Monoclinic TlTeO3F from first principles

This crystal was derived from InSeO3F (P21/m; itself a constructed crystal) by replacing In by Tl, then replacing Se by Te.

Method
The geometry is from r2SCAN (our DFT code, 500 eV cutoff) under symmetry constraints. Single-point runs followed with the hybrid HSE06 (VASP). Values from PBEsol (our DFT code) follow a separate relaxation.

Computing times, on virtual CPUs of a shared AMD EPYC server
Method | k-points | One run
r2SCAN (our DFT code) | 5×3×4 | 42 s on 1 CPU
PBEsol (our DFT code) | 5×3×4 | 32 s on 1 CPU
r2SCAN+D3(BJ) (our DFT code) | 5×3×4 | 24 s on 1 CPU
TASK (VASP) | 5×3×4 | not given
PBE0 (VASP) | 3×2×2 | not given
HSE06 (VASP) | 3×2×2 | not given
One run is the wall time to compute the 12-atom cell from scratch, at fixed geometry with those k-points, plus any analysis of its bands, orbitals and charges, which differs between methods.

A machine-learned potential finds that this structure, once disturbed, distorts and gains at least 20 meV per atom. Spin-orbit coupling is left out of the properties listed below, though the crystal holds Te and Tl.

Structure
The crystal is monoclinic (P21/m). Its primitive cell in extended XYZ format, in Å:
12
Lattice="4.5204 0 -0.1032 0 7.0978 0 -0.8716 0 6.4121" pbc="T T T"
O 0.144 5.323 2.979
O 3.505 1.774 3.33
O 0.166 0.503 1.17
O 3.483 6.594 5.139
O 3.483 4.052 5.139
O 0.166 3.045 1.17
F 2.372 5.323 0.915
F 1.277 1.774 5.394
Te 3.051 5.323 3.815
Te 0.598 1.774 2.494
Tl 0.135 5.323 0.744
Tl 3.514 1.774 5.565

Properties
Property | Method and value
Band gap (eV) | r2SCAN gives 1.79, HSE06 gives 2.58, PBEsol gives 1.43
Formation energy (eV/atom) | r2SCAN gives −1.173, PBEsol gives −1.098
Volume per atom (Å³) | r2SCAN gives 17.09, PBEsol gives 16.90
Harmonic-mean electron mass (m_e) | r2SCAN gives 0.655, PBEsol gives 0.795

In r2SCAN the gap is indirect; the valence edge is mainly O p; the conduction edge is mainly Tl s and O p. PBE0 typically makes a semiconductor's gap 0.5 eV too wide. The hybrid PBE0 in the program VASP disagrees on the band gap, giving 3.33 eV.

Stability
At 0 K, r2SCAN finds it unstable, with imaginary vibration at the zone centre (down to 54i cm⁻¹).